Relaxed structures from a DFT study of the reaction Cl* + H* → HCl(g) (recombinative desorption) at the two atoms of one dimer (Si-Cl and Si-H) on otherwise clean Si(001)-2×1, with one Sb atom in the nearest like top site that isn't bonded to the site

They can include metastable forms and reference structures, such as a clean host or a free molecule. Learned potentials proposed many of the starting structures, and made any amorphous part.

A slab (ClH33SbSi111, net moment 1 μB), relaxed in r2SCAN+rVV10 with the first 64 atoms held:
146
Lattice="15.3748 0 0 0 15.3748 0 0 0 22.5" pbc="T T F"
H 1.922 0.789 6
H 5.766 0.789 6
H 9.609 0.789 6
H 13.453 0.789 6
H 1.922 3.055 6
H 5.766 3.055 6
H 9.609 3.055 6
H 13.453 3.055 6
H 1.922 4.633 6
H 5.766 4.633 6
H 9.609 4.633 6
H 13.453 4.633 6
H 1.922 6.899 6
H 5.766 6.899 6
H 9.609 6.899 6
H 13.453 6.899 6
H 1.922 8.476 6
H 5.766 8.476 6
H 9.609 8.476 6
H 13.453 8.476 6
H 1.922 10.742 6
H 5.766 10.742 6
H 9.609 10.742 6
H 13.453 10.742 6
H 1.922 12.32 6
H 5.766 12.32 6
H 9.609 12.32 6
H 13.453 12.32 6
H 1.922 14.586 6
H 5.766 14.586 6
H 9.609 14.586 6
H 13.453 14.586 6
Si 1.922 1.922 6.968
Si 5.766 1.922 6.968
Si 9.609 1.922 6.968
Si 13.453 1.922 6.968
Si 1.922 5.766 6.968
Si 5.766 5.766 6.968
Si 9.609 5.766 6.968
Si 13.453 5.766 6.968
Si 1.922 9.609 6.968
Si 5.766 9.609 6.968
Si 9.609 9.609 6.968
Si 13.453 9.609 6.968
Si 1.922 13.453 6.968
Si 5.766 13.453 6.968
Si 9.609 13.453 6.968
Si 13.453 13.453 6.968
Si 0 1.922 8.327
Si 3.844 1.922 8.327
Si 7.687 1.922 8.327
Si 11.531 1.922 8.327
Si 0 5.766 8.327
Si 3.844 5.766 8.327
Si 7.687 5.766 8.327
Si 11.531 5.766 8.327
Si 0 9.609 8.327
Si 3.844 9.609 8.327
Si 7.687 9.609 8.327
Si 11.531 9.609 8.327
Si 0 13.453 8.327
Si 3.844 13.453 8.327
Si 7.687 13.453 8.327
Si 11.531 13.453 8.327
Si 3.865 0 9.687
Si 7.631 0.002 9.689
Si 11.543 -0.001 9.688
Si 3.904 3.842 9.679
Si 7.666 3.844 9.685
Si 11.583 3.845 9.686
Si 15.356 3.844 9.686
Si 3.862 7.688 9.683
Si 7.636 7.685 9.684
Si 11.557 7.687 9.68
Si 15.317 7.689 9.678
Si 3.899 11.534 9.676
Si 7.671 11.532 9.685
Si 11.588 11.53 9.686
Si 15.353 11.531 9.687
Si 15.315 15.373 9.678
Si 1.893 0 10.939
Si 1.951 3.843 10.94
Si 1.894 7.688 10.94
Si 9.596 7.672 10.943
Si 1.949 11.532 10.939
Si 9.582 0.006 10.963
Si 9.628 3.849 10.952
Si 9.634 11.524 10.952
Si 5.742 0.003 11.146
Si 5.785 3.837 11.138
Si 13.474 3.846 11.138
Si 5.743 7.687 11.133
Si 13.435 7.695 11.135
Si 5.784 11.542 11.126
Si 13.476 11.529 11.147
Si 13.429 15.366 11.132
Si 1.924 1.921 12.266
Si 9.579 1.938 12.281
Si 1.924 5.766 12.267
Si 9.615 5.76 12.278
Si 1.921 9.611 12.267
Si 9.647 9.592 12.257
Si 9.609 13.447 12.284
Si 1.921 13.453 12.267
Si 13.472 1.914 12.53
Si 5.755 5.764 12.536
Si 13.464 5.772 12.537
Si 5.743 9.621 12.522
Si 5.772 1.921 12.56
Si 13.446 9.61 12.558
Si 5.763 13.451 12.551
Si 13.452 13.453 12.554
Si 7.784 9.601 13.732
Si 0.111 1.81 13.803
Si 7.808 1.848 13.797
Si 11.439 1.949 13.767
Si 3.739 2.03 13.802
Si 3.738 5.658 13.802
Si 7.795 5.782 13.75
Si 11.432 5.783 13.772
Si 0.109 5.876 13.8
Si 0.105 9.502 13.8
Si 3.735 9.723 13.803
Si 11.41 9.667 13.802
Si 3.735 13.347 13.803
Si 11.428 13.339 13.82
Si 0.107 13.559 13.804
Si 7.784 13.557 13.817
Si 2.852 0.002 14.538
Si 0.988 3.844 14.535
Si 2.86 7.69 14.536
Si 0.992 11.529 14.537
Si 8.73 11.567 14.541
Si 10.496 15.343 14.548
Si 10.821 3.859 14.967
Si 8.43 7.704 14.95
Si 10.838 7.712 14.989
Si 8.276 0.012 15.232
Si 10.941 11.506 15.25
Si 3.212 3.844 15.259
Si 0.635 7.69 15.258
Si 3.216 11.535 15.266
Si 0.628 15.372 15.265
Sb 8.218 3.844 15.444
H 11.315 7.69 16.402
Cl 7.628 7.712 16.871

A slab (ClH33SbSi111, net moment 1 μB), relaxed in r2SCAN+rVV10 with the first 64 atoms held:
146
Lattice="15.3748 0 0 0 15.3748 0 0 0 22.5" pbc="T T F"
H 1.922 0.789 6
H 5.766 0.789 6
H 9.609 0.789 6
H 13.453 0.789 6
H 1.922 3.055 6
H 5.766 3.055 6
H 9.609 3.055 6
H 13.453 3.055 6
H 1.922 4.633 6
H 5.766 4.633 6
H 9.609 4.633 6
H 13.453 4.633 6
H 1.922 6.899 6
H 5.766 6.899 6
H 9.609 6.899 6
H 13.453 6.899 6
H 1.922 8.476 6
H 5.766 8.476 6
H 9.609 8.476 6
H 13.453 8.476 6
H 1.922 10.742 6
H 5.766 10.742 6
H 9.609 10.742 6
H 13.453 10.742 6
H 1.922 12.32 6
H 5.766 12.32 6
H 9.609 12.32 6
H 13.453 12.32 6
H 1.922 14.586 6
H 5.766 14.586 6
H 9.609 14.586 6
H 13.453 14.586 6
Si 1.922 1.922 6.968
Si 5.766 1.922 6.968
Si 9.609 1.922 6.968
Si 13.453 1.922 6.968
Si 1.922 5.766 6.968
Si 5.766 5.766 6.968
Si 9.609 5.766 6.968
Si 13.453 5.766 6.968
Si 1.922 9.609 6.968
Si 5.766 9.609 6.968
Si 9.609 9.609 6.968
Si 13.453 9.609 6.968
Si 1.922 13.453 6.968
Si 5.766 13.453 6.968
Si 9.609 13.453 6.968
Si 13.453 13.453 6.968
Si 0 1.922 8.327
Si 3.844 1.922 8.327
Si 7.687 1.922 8.327
Si 11.531 1.922 8.327
Si 0 5.766 8.327
Si 3.844 5.766 8.327
Si 7.687 5.766 8.327
Si 11.531 5.766 8.327
Si 0 9.609 8.327
Si 3.844 9.609 8.327
Si 7.687 9.609 8.327
Si 11.531 9.609 8.327
Si 0 13.453 8.327
Si 3.844 13.453 8.327
Si 7.687 13.453 8.327
Si 11.531 13.453 8.327
Si 7.675 -0.001 9.688
Si 11.585 0.001 9.69
Si 15.353 -0.001 9.687
Si 3.865 3.843 9.685
Si 7.639 3.846 9.688
Si 11.558 3.844 9.681
Si 15.317 3.842 9.679
Si 3.902 7.689 9.678
Si 7.662 7.687 9.68
Si 11.582 7.686 9.685
Si 15.357 7.688 9.684
Si 3.862 11.531 9.685
Si 7.628 11.53 9.686
Si 11.545 11.532 9.685
Si 15.315 11.533 9.678
Si 3.903 15.372 9.678
Si 1.951 -0.001 10.939
Si 1.895 3.843 10.939
Si 9.602 3.856 10.947
Si 1.951 7.688 10.94
Si 9.622 7.675 10.944
Si 1.892 11.531 10.939
Si 9.634 0.011 10.967
Si 9.583 11.526 10.954
Si 13.476 0.002 11.146
Si 5.744 3.843 11.138
Si 13.435 3.838 11.137
Si 5.784 7.693 11.133
Si 13.475 7.688 11.134
Si 5.737 11.528 11.142
Si 13.429 11.54 11.131
Si 5.79 15.364 11.132
Si 1.922 1.921 12.266
Si 9.645 1.949 12.277
Si 1.924 5.765 12.266
Si 9.617 5.762 12.276
Si 1.923 9.61 12.268
Si 9.579 9.594 12.26
Si 1.92 13.453 12.265
Si 9.603 13.451 12.285
Si 5.751 1.91 12.531
Si 5.755 5.77 12.537
Si 13.465 5.764 12.535
Si 13.468 9.619 12.529
Si 13.45 1.921 12.556
Si 5.768 9.61 12.552
Si 5.763 13.449 12.553
Si 13.452 13.452 12.554
Si 7.795 1.937 13.741
Si 7.797 5.774 13.748
Si 3.736 1.81 13.802
Si 11.421 1.86 13.808
Si 0.107 2.029 13.801
Si 0.109 5.655 13.798
Si 11.434 5.779 13.767
Si 3.737 5.877 13.802
Si 3.739 9.502 13.803
Si 11.43 9.581 13.752
Si 0.108 9.72 13.802
Si 7.803 9.681 13.792
Si 0.107 13.345 13.803
Si 7.782 13.317 13.823
Si 3.734 13.558 13.802
Si 11.427 13.56 13.82
Si 0.991 0.001 14.536
Si 2.858 3.844 14.534
Si 0.989 7.687 14.53
Si 2.851 11.529 14.538
Si 10.484 11.56 14.541
Si 8.706 15.32 14.528
Si 10.887 3.837 14.95
Si 8.375 7.714 14.94
Si 10.785 7.689 14.994
Si 10.916 0.017 15.233
Si 0.633 3.842 15.26
Si 3.211 7.689 15.261
Si 0.626 11.532 15.265
Si 8.273 11.498 15.262
Si 3.215 15.372 15.264
Sb 8.283 3.847 15.456
H 11.299 7.714 16.393
Cl 7.617 7.661 16.878

A slab (ClH33SbSi111, net moment 1 μB), relaxed in r2SCAN+rVV10 with the first 64 atoms held:
146
Lattice="15.3748 0 0 0 15.3748 0 0 0 25" pbc="T T F"
H 1.922 0.789 6
H 5.766 0.789 6
H 9.609 0.789 6
H 13.453 0.789 6
H 1.922 3.055 6
H 5.766 3.055 6
H 9.609 3.055 6
H 13.453 3.055 6
H 1.922 4.633 6
H 5.766 4.633 6
H 9.609 4.633 6
H 13.453 4.633 6
H 1.922 6.899 6
H 5.766 6.899 6
H 9.609 6.899 6
H 13.453 6.899 6
H 1.922 8.476 6
H 5.766 8.476 6
H 9.609 8.476 6
H 13.453 8.476 6
H 1.922 10.742 6
H 5.766 10.742 6
H 9.609 10.742 6
H 13.453 10.742 6
H 1.922 12.32 6
H 5.766 12.32 6
H 9.609 12.32 6
H 13.453 12.32 6
H 1.922 14.586 6
H 5.766 14.586 6
H 9.609 14.586 6
H 13.453 14.586 6
Si 1.922 1.922 6.968
Si 5.766 1.922 6.968
Si 9.609 1.922 6.968
Si 13.453 1.922 6.968
Si 1.922 5.766 6.968
Si 5.766 5.766 6.968
Si 9.609 5.766 6.968
Si 13.453 5.766 6.968
Si 1.922 9.609 6.968
Si 5.766 9.609 6.968
Si 9.609 9.609 6.968
Si 13.453 9.609 6.968
Si 1.922 13.453 6.968
Si 5.766 13.453 6.968
Si 9.609 13.453 6.968
Si 13.453 13.453 6.968
Si 0 1.922 8.327
Si 3.844 1.922 8.327
Si 7.687 1.922 8.327
Si 11.531 1.922 8.327
Si 0 5.766 8.327
Si 3.844 5.766 8.327
Si 7.687 5.766 8.327
Si 11.531 5.766 8.327
Si 0 9.609 8.327
Si 3.844 9.609 8.327
Si 7.687 9.609 8.327
Si 11.531 9.609 8.327
Si 0 13.453 8.327
Si 3.844 13.453 8.327
Si 7.687 13.453 8.327
Si 11.531 13.453 8.327
Si 7.675 -0.001 9.688
Si 11.586 0.001 9.69
Si 15.354 -0.001 9.687
Si 3.864 3.843 9.684
Si 7.638 3.846 9.688
Si 11.558 3.844 9.681
Si 15.317 3.842 9.679
Si 3.902 7.689 9.678
Si 7.662 7.687 9.68
Si 11.582 7.686 9.685
Si 15.357 7.688 9.684
Si 3.862 11.531 9.685
Si 7.628 11.53 9.686
Si 11.545 11.532 9.685
Si 15.315 11.533 9.678
Si 3.903 15.372 9.678
Si 1.951 -0.001 10.939
Si 1.895 3.843 10.94
Si 9.6 3.855 10.946
Si 1.951 7.688 10.941
Si 9.622 7.677 10.944
Si 1.892 11.531 10.939
Si 9.635 0.009 10.966
Si 9.583 11.526 10.953
Si 13.476 0.001 11.146
Si 5.744 3.843 11.137
Si 13.435 3.838 11.136
Si 5.784 7.694 11.134
Si 13.475 7.688 11.134
Si 5.737 11.528 11.142
Si 13.429 11.54 11.131
Si 5.79 15.364 11.132
Si 1.922 1.921 12.267
Si 9.643 1.947 12.275
Si 1.924 5.765 12.267
Si 9.615 5.762 12.274
Si 1.923 9.61 12.268
Si 9.579 9.596 12.26
Si 1.92 13.453 12.266
Si 9.604 13.45 12.287
Si 5.75 1.911 12.531
Si 5.753 5.769 12.537
Si 13.466 5.764 12.534
Si 13.468 9.619 12.529
Si 13.45 1.921 12.555
Si 5.767 9.61 12.553
Si 5.763 13.449 12.553
Si 13.452 13.451 12.555
Si 7.794 1.935 13.74
Si 7.796 5.775 13.747
Si 3.736 1.81 13.804
Si 11.419 1.858 13.806
Si 0.107 2.029 13.801
Si 0.109 5.655 13.799
Si 11.433 5.781 13.766
Si 3.737 5.877 13.804
Si 3.739 9.502 13.803
Si 11.43 9.582 13.752
Si 0.108 9.72 13.802
Si 7.803 9.682 13.792
Si 0.107 13.345 13.804
Si 7.782 13.316 13.824
Si 3.734 13.559 13.803
Si 11.427 13.56 13.822
Si 0.991 0 14.537
Si 2.857 3.845 14.535
Si 0.989 7.687 14.531
Si 2.851 11.529 14.538
Si 10.485 11.561 14.546
Si 8.706 15.319 14.53
Si 10.882 3.837 14.943
Si 8.375 7.715 14.94
Si 10.785 7.69 14.994
Si 10.916 0.017 15.234
Si 0.632 3.842 15.26
Si 3.21 7.69 15.262
Si 0.626 11.531 15.266
Si 8.273 11.497 15.263
Si 3.215 15.372 15.265
Sb 8.279 3.846 15.454
H 11.3 7.712 16.392
Cl 7.617 7.659 16.878

A slab (H32SbSi111, net moment 1 μB), relaxed in r2SCAN+rVV10 with the first 64 atoms held:
144
Lattice="15.3748 0 0 0 15.3748 0 0 0 25" pbc="T T F"
H 1.922 0.789 6
H 5.766 0.789 6
H 9.609 0.789 6
H 13.453 0.789 6
H 1.922 3.055 6
H 5.766 3.055 6
H 9.609 3.055 6
H 13.453 3.055 6
H 1.922 4.633 6
H 5.766 4.633 6
H 9.609 4.633 6
H 13.453 4.633 6
H 1.922 6.899 6
H 5.766 6.899 6
H 9.609 6.899 6
H 13.453 6.899 6
H 1.922 8.476 6
H 5.766 8.476 6
H 9.609 8.476 6
H 13.453 8.476 6
H 1.922 10.742 6
H 5.766 10.742 6
H 9.609 10.742 6
H 13.453 10.742 6
H 1.922 12.32 6
H 5.766 12.32 6
H 9.609 12.32 6
H 13.453 12.32 6
H 1.922 14.586 6
H 5.766 14.586 6
H 9.609 14.586 6
H 13.453 14.586 6
Si 1.922 1.922 6.968
Si 5.766 1.922 6.968
Si 9.609 1.922 6.968
Si 13.453 1.922 6.968
Si 1.922 5.766 6.968
Si 5.766 5.766 6.968
Si 9.609 5.766 6.968
Si 13.453 5.766 6.968
Si 1.922 9.609 6.968
Si 5.766 9.609 6.968
Si 9.609 9.609 6.968
Si 13.453 9.609 6.968
Si 1.922 13.453 6.968
Si 5.766 13.453 6.968
Si 9.609 13.453 6.968
Si 13.453 13.453 6.968
Si 0 1.922 8.327
Si 3.844 1.922 8.327
Si 7.687 1.922 8.327
Si 11.531 1.922 8.327
Si 0 5.766 8.327
Si 3.844 5.766 8.327
Si 7.687 5.766 8.327
Si 11.531 5.766 8.327
Si 0 9.609 8.327
Si 3.844 9.609 8.327
Si 7.687 9.609 8.327
Si 11.531 9.609 8.327
Si 0 13.453 8.327
Si 3.844 13.453 8.327
Si 7.687 13.453 8.327
Si 11.531 13.453 8.327
Si 7.674 -0.001 9.687
Si 11.586 0.001 9.689
Si 15.356 -0.001 9.685
Si 3.861 3.844 9.684
Si 7.633 3.844 9.682
Si 11.562 3.844 9.678
Si 15.314 3.844 9.683
Si 3.904 7.69 9.679
Si 7.674 7.688 9.687
Si 11.585 7.687 9.689
Si 15.356 7.688 9.685
Si 3.858 11.531 9.686
Si 7.621 11.531 9.681
Si 11.545 11.531 9.684
Si 15.309 11.531 9.681
Si 3.904 15.372 9.679
Si 1.952 0 10.939
Si 1.894 3.844 10.942
Si 9.598 3.844 10.929
Si 1.952 7.687 10.939
Si 1.888 11.531 10.94
Si 9.574 11.531 10.938
Si 9.633 0.005 10.964
Si 9.632 7.682 10.964
Si 13.479 0 11.141
Si 5.743 3.843 11.135
Si 13.432 3.843 11.144
Si 5.791 7.698 11.133
Si 13.479 7.687 11.141
Si 5.735 11.531 11.142
Si 13.424 11.531 11.139
Si 5.791 15.364 11.132
Si 1.927 1.921 12.268
Si 9.644 1.945 12.268
Si 9.644 5.743 12.268
Si 1.926 5.767 12.268
Si 1.921 9.609 12.267
Si 9.604 9.616 12.275
Si 9.604 13.446 12.275
Si 1.921 13.454 12.266
Si 5.752 1.912 12.531
Si 5.751 5.774 12.531
Si 13.454 9.611 12.547
Si 13.454 13.45 12.547
Si 13.455 1.918 12.55
Si 13.455 5.769 12.55
Si 5.766 9.613 12.554
Si 5.766 13.449 12.555
Si 7.798 1.934 13.738
Si 7.798 5.751 13.738
Si 3.74 1.811 13.806
Si 11.424 1.848 13.793
Si 0.109 2.028 13.8
Si 0.11 5.658 13.8
Si 11.424 5.839 13.793
Si 3.739 5.879 13.806
Si 3.736 9.504 13.804
Si 11.428 9.517 13.803
Si 0.105 9.714 13.803
Si 7.79 9.747 13.817
Si 0.105 13.346 13.802
Si 7.79 13.314 13.817
Si 11.428 13.546 13.802
Si 3.735 13.559 13.803
Si 0.993 -0.001 14.536
Si 2.862 3.845 14.536
Si 0.994 7.687 14.536
Si 8.709 7.743 14.518
Si 2.845 11.532 14.535
Si 10.535 11.531 14.55
Si 8.711 15.318 14.518
Si 10.91 3.844 14.905
Si 10.919 0.005 15.22
Si 10.918 7.683 15.219
Si 0.637 3.843 15.256
Si 3.218 7.692 15.267
Si 0.622 11.53 15.261
Si 8.311 11.53 15.298
Si 3.218 15.372 15.266
Sb 8.316 3.843 15.452

A slab (H32SbSi111, net moment 1 μB), relaxed in r2SCAN+rVV10 with the first 64 atoms held:
144
Lattice="15.3748 0 0 0 15.3748 0 0 0 25" pbc="T T F"
H 1.922 0.789 6
H 5.766 0.789 6
H 9.609 0.789 6
H 13.453 0.789 6
H 1.922 3.055 6
H 5.766 3.055 6
H 9.609 3.055 6
H 13.453 3.055 6
H 1.922 4.633 6
H 5.766 4.633 6
H 9.609 4.633 6
H 13.453 4.633 6
H 1.922 6.899 6
H 5.766 6.899 6
H 9.609 6.899 6
H 13.453 6.899 6
H 1.922 8.476 6
H 5.766 8.476 6
H 9.609 8.476 6
H 13.453 8.476 6
H 1.922 10.742 6
H 5.766 10.742 6
H 9.609 10.742 6
H 13.453 10.742 6
H 1.922 12.32 6
H 5.766 12.32 6
H 9.609 12.32 6
H 13.453 12.32 6
H 1.922 14.586 6
H 5.766 14.586 6
H 9.609 14.586 6
H 13.453 14.586 6
Si 1.922 1.922 6.968
Si 5.766 1.922 6.968
Si 9.609 1.922 6.968
Si 13.453 1.922 6.968
Si 1.922 5.766 6.968
Si 5.766 5.766 6.968
Si 9.609 5.766 6.968
Si 13.453 5.766 6.968
Si 1.922 9.609 6.968
Si 5.766 9.609 6.968
Si 9.609 9.609 6.968
Si 13.453 9.609 6.968
Si 1.922 13.453 6.968
Si 5.766 13.453 6.968
Si 9.609 13.453 6.968
Si 13.453 13.453 6.968
Si 0 1.922 8.327
Si 3.844 1.922 8.327
Si 7.687 1.922 8.327
Si 11.531 1.922 8.327
Si 0 5.766 8.327
Si 3.844 5.766 8.327
Si 7.687 5.766 8.327
Si 11.531 5.766 8.327
Si 0 9.609 8.327
Si 3.844 9.609 8.327
Si 7.687 9.609 8.327
Si 11.531 9.609 8.327
Si 0 13.453 8.327
Si 3.844 13.453 8.327
Si 7.687 13.453 8.327
Si 11.531 13.453 8.327
Si 3.863 -0.001 9.684
Si 7.631 0.001 9.688
Si 11.544 -0.001 9.687
Si 3.909 3.844 9.683
Si 7.664 3.844 9.683
Si 11.588 3.844 9.681
Si 15.359 3.844 9.685
Si 3.863 7.688 9.684
Si 7.631 7.686 9.688
Si 11.544 7.688 9.687
Si 15.314 7.689 9.679
Si 3.906 11.531 9.679
Si 7.672 11.531 9.684
Si 11.597 11.531 9.68
Si 15.358 11.531 9.687
Si 15.315 15.373 9.679
Si 1.893 -0.001 10.938
Si 1.954 3.844 10.941
Si 9.632 3.844 10.938
Si 1.893 7.688 10.938
Si 1.953 11.531 10.94
Si 9.643 11.531 10.936
Si 9.584 0.008 10.96
Si 9.584 7.679 10.96
Si 5.739 0.001 11.142
Si 5.791 3.844 11.148
Si 13.476 3.844 11.136
Si 5.739 7.687 11.141
Si 13.427 7.696 11.133
Si 5.79 11.531 11.135
Si 13.48 11.531 11.144
Si 13.427 15.366 11.133
Si 1.923 1.92 12.266
Si 9.576 1.94 12.275
Si 9.576 5.748 12.276
Si 1.923 5.767 12.267
Si 1.92 9.609 12.266
Si 9.612 9.615 12.269
Si 9.612 13.447 12.27
Si 1.92 13.453 12.267
Si 13.469 1.915 12.532
Si 13.468 5.773 12.532
Si 5.76 9.613 12.544
Si 5.759 13.449 12.544
Si 5.769 1.917 12.555
Si 5.769 5.77 12.555
Si 13.449 9.61 12.555
Si 13.449 13.452 12.554
Si 0.11 1.809 13.803
Si 7.802 1.837 13.791
Si 11.433 1.948 13.765
Si 3.738 2.027 13.801
Si 3.739 5.661 13.8
Si 11.432 5.74 13.765
Si 0.109 5.877 13.803
Si 7.802 5.851 13.791
Si 0.106 9.501 13.803
Si 7.787 9.523 13.794
Si 3.735 9.718 13.802
Si 11.422 9.731 13.813
Si 3.735 13.346 13.803
Si 11.423 13.331 13.813
Si 7.786 13.538 13.794
Si 0.105 13.56 13.803
Si 2.851 0.001 14.537
Si 0.987 3.843 14.535
Si 2.851 7.688 14.537
Si 10.49 7.728 14.536
Si 0.989 11.531 14.537
Si 8.686 11.531 14.537
Si 10.491 15.335 14.536
Si 10.775 3.844 14.975
Si 8.273 7.694 15.217
Si 8.274 15.368 15.216
Si 3.211 3.845 15.254
Si 0.627 7.689 15.266
Si 3.212 11.532 15.261
Si 10.909 11.531 15.284
Si 0.626 15.372 15.266
Sb 8.175 3.844 15.427
